Relaxed surfaces of AlLi5As2Se2Te2Cs6 (Ibam)

Miller indices refer to the conventional cell with roughly a = 20.1 Å, b = 16.4 Å, c = 6.6 Å. A slab's termination, or an adsorbate's site, needn't be the most stable one. Unless it was free, the lattice is the bulk crystal's, which may come from another functional.

A (010) slab (4 Al, 8 As, 24 Cs, 20 Li, 8 Se and 8 Te atoms), relaxed in r2SCAN+rVV10:
72
Lattice="6.6382 0 0 0 20.0982 0 0 0 30.3913" pbc="T T F"
Cs 0 8.176 8.124
Cs 3.319 11.923 8.124
Cs 0 1.71 8.258
Cs 3.319 18.388 8.258
Cs 3.319 4.754 8.355
Cs 0 15.345 8.355
Te 3.319 8.292 9.534
Te 0 11.806 9.534
Se 0 4.886 9.803
Se 3.319 15.212 9.803
As 3.319 1.433 9.866
As 0 18.665 9.866
Li 1.66 10.049 10.995
Li 4.979 10.049 10.995
Al 1.66 0 11.147
Al 4.979 0 11.147
Li 1.65 3.233 11.144
Li 4.988 3.233 11.144
Li 1.667 6.481 11.078
Li 4.972 6.481 11.078
Li 1.653 13.617 11.078
Li 4.986 13.617 11.078
Li 1.669 16.865 11.144
Li 4.97 16.865 11.144
As 0 1.44 12.426
As 3.319 18.659 12.426
Se 3.319 4.942 12.462
Te 0 8.317 12.493
Te 3.319 11.781 12.493
Se 0 15.157 12.462
Cs 0 4.854 13.897
Cs 3.319 15.244 13.897
Cs 3.319 1.747 13.994
Cs 3.319 8.303 13.96
Cs 0 11.796 13.96
Cs 0 18.351 13.994
Cs 0 1.747 16.431
Cs 0 8.302 16.397
Cs 3.319 11.796 16.397
Cs 3.319 18.352 16.431
Cs 3.319 5.195 16.494
Cs 0 14.903 16.494
Te 3.319 1.732 17.898
Se 0 5.108 17.929
Se 3.319 14.991 17.929
Te 0 18.366 17.898
As 3.319 8.609 17.965
As 0 11.489 17.965
Li 1.669 6.816 19.247
Li 4.97 6.816 19.247
Al 1.66 10.049 19.244
Al 4.979 10.049 19.244
Li 1.65 13.282 19.247
Li 4.988 13.282 19.247
Li 1.653 3.568 19.313
Li 4.986 3.568 19.313
Li 1.667 16.53 19.313
Li 4.972 16.53 19.313
Li 1.66 0 19.396
Li 4.979 0 19.396
As 0 8.616 20.526
As 3.319 11.482 20.526
Se 3.319 5.163 20.588
Se 0 14.935 20.588
Te 0 1.757 20.857
Te 3.319 18.341 20.857
Cs 0 5.296 22.036
Cs 3.319 14.803 22.036
Cs 3.319 8.339 22.134
Cs 0 11.759 22.134
Cs 3.319 1.874 22.267
Cs 0 18.225 22.267

A (130) slab (4 Al, 8 As, 24 Cs, 20 Li, 8 Se and 8 Te atoms), relaxed in r2SCAN+rVV10 with the first 38 atoms held:
72
Lattice="6.6382 0 0 3.3191 31.244 0 0 0 30.6124" pbc="T T F"
Cs 3.319 12.152 12.464
Cs 3.319 22.478 12.787
Te 3.319 8.389 12.94
Li 1.66 3.129 13.016
Li 4.979 3.129 13.016
As 6.638 29.515 13.019
Cs 6.638 15.472 13.468
Cs 6.638 25.85 13.604
As 6.638 1.058 13.777
Li 1.66 6.241 13.864
Li 4.979 6.241 13.864
Te 6.638 11.768 13.86
Cs 3.319 18.471 14.238
Cs 3.319 28.825 14.461
Se 3.319 4.403 14.775
Li 1.66 9.696 14.804
Li 4.979 9.696 14.804
Se 3.319 14.99 14.833
Cs 6.638 21.812 15.147
Cs 3.319 0.922 15.37
Te 6.638 7.624 15.748
Li 1.66 13.151 15.744
Li 4.979 13.151 15.744
As 6.638 18.335 15.83
Cs 3.319 24.787 16.004
Cs 6.638 3.921 16.14
Li 4.979 16.264 16.592
Li 8.298 16.264 16.592
As 3.319 21.122 16.589
Te 3.319 11.004 16.668
Cs 6.638 28.158 16.82
Cs 3.319 7.241 17.144
Al 4.979 19.393 17.443
Al 8.298 19.393 17.443
Se 6.638 24.511 17.424
Se 6.638 14.274 17.462
Cs 6.638 0.301 17.742
Cs 6.638 10.627 18.066
Cs 3.319 27.253 8.343
Cs 6.638 30.397 8.888
Se 6.638 26.945 9.643
Cs 6.638 2.439 9.825
As 3.319 30.196 10.539
Li 5.224 25.113 10.646
Li 8.053 25.113 10.646
Cs 3.319 5.37 10.785
As 3.319 1.715 11.297
Li 5.011 28.197 11.323
Li 8.265 28.197 11.323
Te 6.638 22.912 11.351
Cs 6.638 8.698 11.538
Se 3.319 26.102 12.056
Al 1.659 0.01 12.16
Al 4.979 0.01 12.16
Se 6.638 5.048 12.175
As 3.319 17.679 18.297
Li 4.968 22.481 18.276
Li 8.308 22.481 18.276
Te 3.319 27.794 18.354
Cs 3.319 14.009 18.841
As 6.638 20.445 19.062
Li 5.003 25.582 19.172
Li 8.273 25.582 19.172
Te 6.638 31.068 19.173
Cs 6.638 16.95 19.758
Se 3.319 23.746 20.004
Li 5.224 28.926 19.989
Li 8.052 28.926 19.989
Cs 3.319 20.25 20.686
Te 6.638 26.911 21.157
Cs 6.638 23.18 21.38
Cs 3.319 26.325 22.48

A (110) slab (2 Al, 4 As, 12 Cs, 10 Li, 4 Se and 4 Te atoms), relaxed in r2SCAN+rVV10 with the first 14 atoms held:
36
Lattice="6.6382 0 0 3.3191 12.9736 0 0 0 29.1005" pbc="T T F"
Cs 6.638 3.144 12.303
Cs 6.638 7.46 12.536
As 3.319 1.927 13.339
Al 1.66 0 13.416
Al 4.979 0 13.416
As 6.638 11.046 13.493
Cs 3.319 5.513 14.296
Cs 3.319 9.829 14.529
As 6.638 0.31 15.32
Li 1.66 2.512 15.467
Li 4.979 2.512 15.467
Se 6.638 4.683 15.481
Cs 6.638 8.261 16.414
Cs 6.638 12.512 16.719
Cs 3.319 10.935 8.272
Te 6.638 5.72 9.257
Se 6.638 10.08 9.378
Li 5.222 8.011 9.532
Li 8.055 8.011 9.532
Cs 3.319 0.538 10.051
Cs 3.319 4.691 10.151
Se 3.319 8.297 11.22
Li 5.001 10.522 11.407
Li 8.276 10.522 11.407
As 3.319 12.643 11.524
Se 3.319 2.994 17.508
Li 1.643 4.992 17.524
Li 4.995 4.992 17.524
Te 3.319 7.34 17.667
Cs 6.638 1.941 18.602
Cs 3.319 10.953 18.764
Li 5.221 7.673 19.635
Li 8.055 7.673 19.635
Te 6.638 9.964 19.768
Te 6.638 5.374 19.874
Cs 3.319 4.196 20.886

A (110) slab (2 Al, 4 As, 12 Cs, 10 Li, 4 Se and 4 Te atoms), relaxed in r2SCAN+rVV10 with the first 16 atoms held:
36
Lattice="6.6382 0 0 3.3191 12.9736 0 0 0 29.0917" pbc="T T F"
Se 3.319 8.29 12.481
Li 4.979 10.462 12.495
Li 8.298 10.462 12.495
As 3.319 12.663 12.642
Cs 6.638 3.144 13.433
Cs 6.638 7.46 13.666
Al 1.66 0 14.546
Al 4.979 0 14.546
As 3.319 1.927 14.469
As 6.638 11.046 14.623
Cs 3.319 5.513 15.426
Cs 3.319 9.829 15.659
As 6.638 0.31 16.449
Li 1.66 2.512 16.597
Li 4.979 2.512 16.597
Se 6.638 4.683 16.611
Te 2.881 2.785 8.174
Li 1.462 4.917 8.242
Cs 6.201 2.009 9.158
Cs 3.364 10.893 9.282
Te 6.664 5.726 10.356
Se 6.648 9.97 10.511
Li 5.182 7.984 10.702
Li 8.115 7.993 10.733
Cs 3.223 0.439 11.168
Cs 3.357 4.542 11.419
Cs 6.6 8.432 17.673
Cs 6.734 12.535 17.924
Li 1.843 4.98 18.359
Li 4.776 4.99 18.39
Se 3.309 3.003 18.581
Te 3.293 7.247 18.735
Cs 6.593 2.081 19.81
Cs 3.757 10.965 19.933
Li 8.495 8.057 20.849
Te 7.076 10.188 20.918

A (010) slab (6 Al, 12 As, 36 Cs, 30 Li, 12 Se and 12 Te atoms), relaxed in r2SCAN+rVV10 with the first 36 atoms held:
108
Lattice="6.6382 0 0 0 20.0982 0 0 0 38.5968" pbc="T T F"
Cs 0 1.755 16.396
Cs 0 8.318 16.448
Cs 3.319 11.781 16.448
Cs 3.319 18.343 16.396
Cs 3.319 5.222 16.493
Cs 0 14.876 16.493
Te 3.319 1.751 17.843
Te 0 18.347 17.843
Se 0 5.115 17.936
Se 3.319 14.983 17.936
As 3.319 8.605 18.02
As 0 11.493 18.02
Li 1.66 0 19.298
Li 4.979 0 19.298
Li 1.66 3.581 19.298
Li 4.979 3.581 19.298
Li 1.66 6.807 19.298
Li 4.979 6.807 19.298
Al 1.66 10.049 19.298
Al 4.979 10.049 19.298
Li 1.66 13.292 19.298
Li 4.979 13.292 19.298
Li 1.66 16.517 19.298
Li 4.979 16.517 19.298
As 0 8.605 20.577
As 3.319 11.493 20.577
Se 3.319 5.115 20.661
Se 0 14.983 20.661
Te 0 1.751 20.754
Te 3.319 18.347 20.754
Cs 0 5.222 22.104
Cs 3.319 8.318 22.149
Cs 0 11.781 22.149
Cs 3.319 14.876 22.104
Cs 3.319 1.755 22.201
Cs 0 18.343 22.201
Cs 0 8.182 8.122
Cs 3.319 11.916 8.122
Cs 0 1.716 8.243
Cs 3.319 18.382 8.243
Cs 3.319 4.765 8.356
Cs 0 15.333 8.356
Te 3.319 8.299 9.539
Te 0 11.799 9.539
As 3.319 1.436 9.848
Se 0 4.894 9.8
Se 3.319 15.204 9.8
As 0 18.662 9.848
Li 1.66 10.049 11.008
Li 4.979 10.049 11.008
Al 1.66 0 11.126
Al 4.979 0 11.126
Li 1.647 3.239 11.132
Li 4.991 3.239 11.132
Li 1.665 6.489 11.082
Li 4.973 6.489 11.082
Li 1.654 13.61 11.082
Li 4.984 13.61 11.082
Li 1.672 16.86 11.132
Li 4.966 16.86 11.132
As 0 1.44 12.404
As 3.319 18.658 12.404
Se 3.319 4.947 12.457
Te 0 8.317 12.511
Te 3.319 11.781 12.511
Se 0 15.151 12.457
Cs 0 4.857 13.898
Cs 3.319 15.241 13.898
Cs 3.319 1.748 13.968
Cs 3.319 8.309 13.979
Cs 0 11.79 13.979
Cs 0 18.35 13.968
Cs 0 1.748 24.629
Cs 0 8.309 24.617
Cs 3.319 11.79 24.617
Cs 3.319 18.35 24.629
Cs 3.319 4.857 24.698
Cs 0 15.241 24.698
Se 0 4.947 26.14
Te 3.319 8.317 26.086
Te 0 11.781 26.086
Se 3.319 15.151 26.14
As 3.319 1.44 26.193
As 0 18.658 26.193
Al 1.66 0 27.471
Al 4.979 0 27.471
Li 1.672 3.239 27.465
Li 4.966 3.239 27.465
Li 1.654 6.489 27.515
Li 4.984 6.489 27.515
Li 1.665 13.61 27.515
Li 4.973 13.61 27.515
Li 1.647 16.86 27.465
Li 4.991 16.86 27.465
Li 1.66 10.049 27.589
Li 4.979 10.049 27.589
As 0 1.436 28.749
As 3.319 18.662 28.749
Se 3.319 4.894 28.797
Se 0 15.204 28.797
Te 0 8.299 29.057
Te 3.319 11.799 29.057
Cs 0 4.765 30.241
Cs 3.319 15.333 30.241
Cs 3.319 1.716 30.353
Cs 0 18.382 30.353
Cs 3.319 8.182 30.475
Cs 0 11.916 30.475
